Relaxed structures: CuGa2 with Pt on 1 of 7 Cu sites and In on 3 of 14 Ga sites

The cell and atoms relaxed within their starting symmetry. The learned potential PET-MAD chose the sites of any additives.

The crystal (Cu6Ga11In3Pt), relaxed in r2SCAN:
21
Lattice="6.5063 0.0016 -0.0023 1.303 7.0321 -0.075 2.6002 2.077 7.5489" pbc="T T T"
Ga 4.479 1.797 0.432
Ga 7.019 4.719 0.738
Cu 5.164 6.38 0.848
Ga 1.908 0.909 1.252
Ga 4.626 3.952 1.768
Pt 2.544 5.614 2.049
Ga 7.113 7.347 2.39
In 2.025 3.001 2.851
Cu 6.519 4.837 3.302
In 4.587 6.751 3.604
Ga 5.859 2.392 3.913
Cu 4.109 4.155 4.302
Ga 8.444 5.863 4.596
Ga 3.29 1.898 5.2
Cu 7.724 3.443 5.444
Ga 5.982 5.247 5.782
Ga 8.46 7.993 5.96
Cu 5.366 2.765 6.399
In 3.279 4.604 6.831
Ga 5.798 7.423 7.07
Cu 8.906 2.096 7.534
